Relaxed structures: Pnna GeAsSe(001) on Ia-3 Y2O3(110)

3 cells of GeAsSe(001) on 2 of Y2O3(110), with [010] along [001]; the film is strained by +3.9% and −2.0% in the plane and −0.4% along its normal. The learned potential PET-MAD placed the film on the substrate, for up to three pairs of terminations. DFT then relaxed up to 6 Å on each side of the interface, with the rest of the substrate held and the rest of the film rigid, and the same atoms of each slab alone.

The strained slab of Pnna GeAsSe(001) alone (48 As, 48 Ge and 48 Se atoms), relaxed in r2SCAN+rVV10:
144
Lattice="6.1113 8.6428 0 -12.2227 8.6428 0 0 0 34.56" pbc="T T F"
Se -0.355 0.873 6.699
Se -4.43 3.754 6.698
Se -8.504 6.635 6.699
Se 1.221 8.689 6.699
Se -2.852 11.57 6.699
Se -6.926 14.451 6.699
As -0.774 4.542 6.999
As 1.64 5.018 7.001
As -4.848 7.424 7
As -2.434 7.899 7.001
As -8.922 10.304 7
As -6.508 10.78 7.001
Ge 1.452 10.543 8.145
Ge -2.622 13.424 8.145
Ge -6.697 16.305 8.145
Ge -0.896 2.482 8.374
Ge -4.971 5.362 8.374
Ge 1.762 7.079 8.375
Ge -9.045 8.243 8.375
Ge -2.312 9.961 8.375
Ge -6.386 12.841 8.375
Ge -1.603 6.221 8.614
Ge -5.677 9.102 8.614
Ge -9.752 11.982 8.614
As 3.662 7.881 9.76
As 3.315 10.323 9.76
As -0.412 10.762 9.76
As -0.759 13.204 9.76
As -4.486 13.643 9.76
As -4.833 16.084 9.76
Se 0.804 2.478 10.047
Se -3.27 5.359 10.047
Se 0.062 7.083 10.049
Se -7.344 8.24 10.047
Se -4.012 9.964 10.049
Se -8.086 12.845 10.049
Se -1.216 3.921 12.665
Se 2.077 5.63 12.668
Se -5.29 6.802 12.665
Se -1.997 8.511 12.668
Se -9.365 9.683 12.665
Se -6.071 11.392 12.668
As 5.357 8.88 12.914
As 1.619 9.312 12.917
As 1.283 11.761 12.914
As -2.455 12.193 12.917
As -2.791 14.642 12.914
As -6.529 15.074 12.917
Ge 0.433 4.769 14.13
Ge -3.641 7.65 14.13
Ge -7.716 10.531 14.13
Ge -2.93 3.912 14.323
Ge 3.795 5.635 14.323
Ge -7.004 6.792 14.323
Ge -0.279 8.515 14.323
Ge -11.079 9.673 14.323
Ge -4.353 11.396 14.323
Ge 3.489 9.092 14.52
Ge -0.585 11.973 14.52
Ge -4.659 14.854 14.52
As 1.261 3.083 15.735
As -2.814 5.964 15.735
As -0.39 6.463 15.73
As -6.888 8.845 15.735
As -4.464 9.344 15.73
As -8.538 12.225 15.73
Se -2.377 2.292 15.984
Se -6.451 5.173 15.984
Se 3.249 7.253 15.989
Se -10.525 8.054 15.984
Se -0.825 10.134 15.989
Se -4.899 13.015 15.989
Se -0.319 0.879 18.578
Se -4.394 3.76 18.578
Se -8.468 6.641 18.578
Se 1.235 8.719 18.576
Se -2.839 11.6 18.576
Se -6.913 14.48 18.576
As -0.755 4.551 18.829
As 1.671 5.048 18.823
As -4.829 7.432 18.829
As -2.403 7.929 18.823
As -8.903 10.312 18.829
As -6.477 10.81 18.823
Ge 1.476 10.559 20.043
Ge -2.598 13.44 20.043
Ge -6.672 16.321 20.043
Ge -0.868 2.498 20.242
Ge -4.942 5.379 20.242
Ge 1.779 7.096 20.238
Ge -9.016 8.26 20.242
Ge -2.296 9.977 20.238
Ge -6.37 12.858 20.238
Ge -1.581 6.242 20.429
Ge -5.655 9.122 20.429
Ge -9.73 12.003 20.429
As 3.677 7.896 21.643
As 3.346 10.345 21.649
As -0.398 10.777 21.643
As -0.728 13.226 21.649
As -4.472 13.658 21.643
As -4.802 16.107 21.649
Se 0.85 2.505 21.897
Se -3.224 5.386 21.897
Se 0.063 7.093 21.896
Se -7.298 8.267 21.897
Se -4.011 9.974 21.896
Se -8.085 12.855 21.896
Se -1.201 3.931 24.506
Se 2.114 5.674 24.506
Se -5.275 6.812 24.506
Se -1.961 8.555 24.506
Se -9.349 9.693 24.506
Se -6.035 11.436 24.506
As 5.38 8.91 24.807
As 1.647 9.341 24.806
As 1.306 11.791 24.807
As -2.427 12.222 24.806
As -2.768 14.672 24.807
As -6.501 15.102 24.806
Ge 0.456 4.802 25.94
Ge -3.618 7.683 25.94
Ge -7.692 10.564 25.94
Ge -2.898 3.938 26.186
Ge 3.813 5.67 26.184
Ge -6.973 6.819 26.186
Ge -0.261 8.551 26.184
Ge -11.047 9.7 26.186
Ge -4.336 11.431 26.184
Ge 3.514 9.124 26.413
Ge -0.56 12.005 26.413
Ge -4.634 14.886 26.413
As 1.288 3.127 27.555
As -2.786 6.007 27.555
As -0.374 6.479 27.553
As -6.861 8.888 27.555
As -4.448 9.36 27.553
As -8.522 12.241 27.553
Se -2.381 2.325 27.866
Se -6.455 5.206 27.866
Se 3.294 7.279 27.867
Se -10.529 8.087 27.866
Se -0.781 10.16 27.867
Se -4.855 13.041 27.867

The interface (48 As, 48 Ge, 120 O, 48 Se and 80 Y atoms), relaxed in r2SCAN+rVV10:
344
Lattice="6.1113 8.6428 0 -12.2227 8.6428 0 0 0 53.76" pbc="T T F"
Y 1.737 5.123 6.548
O -3.744 8.007 6.515
O 5.423 8.007 6.515
O -7.068 9.467 6.501
O 2.099 9.467 6.501
Y -1.319 13.765 6.548
O -5.24 5.138 6.589
O -8.296 13.781 6.589
O -0.431 5.522 6.711
Y -7.842 11.571 6.749
Y 1.325 11.571 6.749
O -3.487 14.165 6.711
O 2.05 3.072 6.835
Y -1.753 7.263 6.763
O -1.006 11.714 6.835
Y -4.809 15.906 6.763
O -2.675 3.271 6.897
Y -4.915 9.826 6.922
Y 4.252 9.826 6.922
O -5.731 11.913 6.897
Y -4.772 6.605 8.127
Y 4.395 6.605 8.127
O -9.924 8.548 8.127
O -0.757 8.548 8.127
O -7.128 6.404 8.258
O 2.039 6.404 8.258
O -0.489 2.272 8.412
Y -1.496 4.283 8.378
Y -7.665 8.625 8.445
Y 1.502 8.625 8.445
O -3.545 10.914 8.412
Y -4.552 12.926 8.378
O -2.563 6.33 8.533
O -5.618 14.972 8.533
Y -10.536 10.656 8.73
Y -1.369 10.656 8.73
O -5.429 8.737 8.78
O 3.738 8.737 8.78
O -8.204 10.816 8.773
O 0.963 10.816 8.773
Y -1.328 7.403 10.143
Y -4.384 16.046 10.143
O -2.573 3.25 10.191
O -5.1 5.609 10.17
O -5.628 11.893 10.191
O -8.156 14.252 10.17
O -0.473 5.261 10.275
O -3.529 13.904 10.275
Y -1.347 1.367 10.354
O 2.052 3.471 10.441
Y -7.439 5.679 10.374
Y 1.728 5.679 10.374
Y -4.403 10.01 10.354
O -1.004 12.114 10.441
O -8.332 7.836 10.516
O 0.835 7.836 10.516
O -11.372 9.431 10.529
O -2.205 9.431 10.529
Y -4.769 3.394 10.595
Y -7.825 12.037 10.595
O -5.25 8.638 11.904
O 3.917 8.638 11.904
Y -1.726 4.462 11.98
O -2.329 6.713 11.985
Y -4.782 13.105 11.98
O -5.385 15.356 11.985
O -8.44 10.482 12.142
O 0.727 10.482 12.142
Y 1.528 2.161 12.223
Y -4.583 6.482 12.223
Y 4.583 6.482 12.223
Y -1.528 10.803 12.223
O -0.727 2.482 12.305
O -3.782 11.125 12.305
O -3.917 4.326 12.542
O -6.838 6.251 12.461
O 2.329 6.251 12.461
Y -7.441 8.502 12.466
Y 1.726 8.502 12.466
O -6.973 12.969 12.542
Y -1.329 0.94 13.851
O 2.194 3.515 13.931
O -0.862 5.123 13.939
Y -4.385 9.583 13.851
O -0.862 12.158 13.931
O -3.917 13.766 13.939
O -11.228 9.496 14.012
O -2.061 9.496 14.012
Y -1.726 7.282 14.094
Y -7.838 11.603 14.094
Y 1.329 11.603 14.094
Y -4.782 15.924 14.094
O -4.05 7.377 14.25
O 5.117 7.377 14.25
O -8.694 7.704 14.177
O 0.473 7.704 14.177
Y -7.838 5.542 14.338
Y 1.329 5.542 14.338
O -6.584 9.722 14.258
O 2.583 9.722 14.258
O -3.782 4.231 15.646
O -6.838 12.874 15.646
O -0.994 2.119 15.728
Y 1.329 2.301 15.723
O -4.05 10.761 15.728
Y -1.726 10.944 15.723
O -6.584 6.624 15.884
O 2.583 6.624 15.884
Y -1.528 4.321 15.966
Y -7.639 8.643 15.966
Y 1.528 8.643 15.966
O -8.694 10.661 16.047
O 0.473 10.661 16.047
Y -4.583 12.964 15.966
Y -4.385 6.342 16.209
O -2.061 6.524 16.204
Y -7.441 14.984 16.209
O -5.117 15.167 16.204
O 0.727 4.412 16.285
O -2.329 13.055 16.285
Y -4.385 3.101 17.594
Y -7.441 11.743 17.594
O -8.694 7.563 17.673
O 0.473 7.563 17.673
O -11.228 9.908 17.681
O -2.061 9.908 17.681
Y -1.329 1.361 17.837
Y -7.441 5.683 17.837
Y 1.726 5.683 17.837
O -6.584 9.582 17.754
O 2.583 9.582 17.754
Y -4.385 10.004 17.837
O -4.05 7.79 17.919
O 5.117 7.79 17.919
O -2.194 3.52 17.992
O -5.25 5.128 18.001
O -5.25 12.163 17.992
O -8.306 13.77 18.001
Y -10.893 7.703 18.08
Y -1.726 7.703 18.08
O 0.851 4.321 19.382
O -2.217 12.961 19.386
Y -7.835 8.792 19.468
Y 1.322 8.79 19.453
O -8.429 11.04 19.481
O 0.72 11.038 19.458
O -2.33 6.169 19.643
O -5.383 14.797 19.641
Y -4.579 6.497 19.689
Y 4.586 6.487 19.693
Y -10.693 10.796 19.687
Y -1.531 10.792 19.704
O -6.837 6.816 19.775
O 2.328 6.814 19.776
Y -1.317 4.184 19.913
Y -4.38 12.81 19.934
O -0.721 1.935 19.951
O -10.034 8.638 20.046
O -0.871 8.638 20.023
O -3.791 10.566 19.976
Y -7.417 5.285 21.332
Y 1.747 5.285 21.336
O -5.117 5.192 21.444
O 5.244 7.843 21.424
O -6.938 9.478 21.425
O 2.22 9.487 21.383
O -8.192 13.816 21.447
O -3.936 7.848 21.451
Y -7.827 11.622 21.61
Y 1.356 11.635 21.573
O 2.072 3.041 21.709
O -2.539 3.407 21.687
O -0.482 5.406 21.747
Y -1.743 7.305 21.655
O -0.951 11.714 21.709
O -5.598 12.029 21.742
Y -4.817 15.912 21.653
O -3.532 14.042 21.763
Y -1.676 1.242 21.931
Y -4.708 9.896 21.987
O -0.744 8.702 23.016
O -7.08 6.497 23.109
O 2.046 6.513 23.105
Y -4.819 6.687 23.116
Y 4.316 6.7 23.13
O -9.922 8.595 23.102
Y -1.498 4.367 23.29
Y -7.615 8.621 23.325
Y 1.566 8.664 23.296
Y -4.544 13.011 23.332
O -0.393 2.451 23.368
O -3.371 11.104 23.371
O -2.72 6.134 23.458
Y -10.463 10.591 23.524
O -5.822 14.73 23.451
O 3.717 8.707 23.648
Y -1.198 10.681 23.577
O 1.006 10.873 23.631
O -5.443 8.701 23.75
O -8.268 10.829 23.663
Se 3.035 10.702 25.958
Se -1.05 13.426 26.039
Se -4.944 16.208 25.999
Se 3.935 5.822 26.142
Se -0.295 8.971 26.147
Se -4.351 11.687 26.227
As 0.214 5.218 26.289
As -3.546 5.696 26.329
As -3.847 8.175 26.311
As 0.659 2.804 26.422
As -7.919 11.104 26.434
As -7.607 8.661 26.487
Ge 1.417 9.911 27.499
Ge -6.63 15.49 27.503
Ge -1.358 1.98 27.607
Ge -2.665 12.656 27.595
Ge -5.428 4.88 27.734
Ge 2.111 6.063 27.681
Ge -9.502 7.799 27.806
Ge -2.002 8.892 27.849
Ge -1.652 5.441 27.929
Ge -6.055 11.814 27.932
Ge -5.677 8.37 27.971
Ge -9.764 11.267 28.099
As 2.276 8.147 29.018
As 4.693 8.592 29.021
As -1.823 10.975 29.211
As 0.583 11.508 29.176
As -5.852 13.91 29.241
As -3.434 14.378 29.203
Se -1.844 3.561 29.339
Se -6.047 6.499 29.369
Se -1.368 7.237 29.441
Se 2.559 4.549 29.469
Se -10.136 9.385 29.484
Se -5.422 10.146 29.517
Se 0.15 2.212 32.056
Se -3.924 5.093 32.056
Se 0.663 5.886 32.059
Se -7.999 7.974 32.056
Se -3.411 8.767 32.059
Se -7.485 11.648 32.059
As 4.287 6.682 32.308
As 0.213 9.563 32.308
As 2.634 10.062 32.305
As -3.862 12.444 32.308
As -1.44 12.943 32.305
As -5.514 15.824 32.305
Ge 0.399 4.049 33.522
Ge -3.675 6.93 33.522
Ge -7.749 9.811 33.522
Ge -3.362 3.473 33.714
Ge -7.436 6.354 33.714
Ge 0.095 7.508 33.714
Ge -11.511 9.235 33.714
Ge -3.979 10.389 33.714
Ge -8.054 13.269 33.714
Ge 3.457 8.372 33.911
Ge -0.618 11.253 33.911
Ge -4.692 14.134 33.911
As 2.271 3.838 35.121
As -1.466 4.268 35.126
As -1.803 6.719 35.121
As -5.541 7.148 35.126
As -5.878 9.6 35.121
As -9.615 10.029 35.126
Se 1.802 7.532 35.38
Se 5.112 9.218 35.375
Se -2.272 10.413 35.38
Se 1.038 12.099 35.375
Se -6.346 13.294 35.38
Se -3.036 14.979 35.375
Se 3.856 6.122 37.967
Se -0.219 9.003 37.967
Se 3.094 10.686 37.969
Se -4.293 11.884 37.967
Se -0.98 13.567 37.969
Se -5.054 16.448 37.969
As 0.59 2.857 38.22
As 0.25 5.31 38.215
As -3.485 5.737 38.22
As -3.825 8.191 38.215
As -7.559 8.618 38.22
As -7.899 11.072 38.215
Ge 1.436 9.844 39.434
Ge -2.638 12.725 39.434
Ge -6.712 15.606 39.434
Ge -1.308 2.066 39.633
Ge -5.382 4.947 39.633
Ge 2.145 6.094 39.629
Ge -9.457 7.828 39.633
Ge -1.929 8.975 39.629
Ge -6.004 11.855 39.629
Ge -1.615 5.522 39.82
Ge -5.689 8.403 39.82
Ge -9.764 11.284 39.82
As 2.267 8.15 41.034
As 4.686 8.655 41.04
As -1.808 11.031 41.034
As 0.612 11.536 41.04
As -5.882 13.912 41.034
As -3.463 14.417 41.04
Se -1.874 3.688 41.288
Se 2.714 4.475 41.287
Se -5.948 6.569 41.288
Se -1.36 7.356 41.287
Se -10.022 9.45 41.288
Se -5.435 10.237 41.287
Se 0.154 2.229 43.898
Se -3.92 5.11 43.898
Se 0.692 5.935 43.897
Se -7.995 7.991 43.898
Se -3.382 8.816 43.897
Se -7.456 11.697 43.897
As 4.305 6.718 44.197
As 0.231 9.599 44.197
As 2.654 10.094 44.198
As -3.844 12.48 44.197
As -1.42 12.975 44.198
As -5.494 15.856 44.198
Ge 0.423 4.082 45.331
Ge -3.652 6.963 45.331
Ge -7.726 9.844 45.331
Ge -3.348 3.512 45.577
Ge -7.422 6.393 45.577
Ge 0.122 7.536 45.575
Ge -11.496 9.274 45.577
Ge -3.952 10.417 45.575
Ge -8.027 13.298 45.575
Ge 3.478 8.406 45.805
Ge -0.596 11.287 45.805
Ge -4.67 14.168 45.805
As 2.281 3.859 46.944
As -1.434 4.308 46.947
As -1.793 6.739 46.944
As -5.508 7.189 46.947
As -5.868 9.62 46.944
As -9.583 10.069 46.947
Se 1.812 7.583 47.258
Se 5.144 9.225 47.257
Se -2.262 10.464 47.258
Se 1.07 12.105 47.257
Se -6.336 13.345 47.258
Se -3.004 14.986 47.257
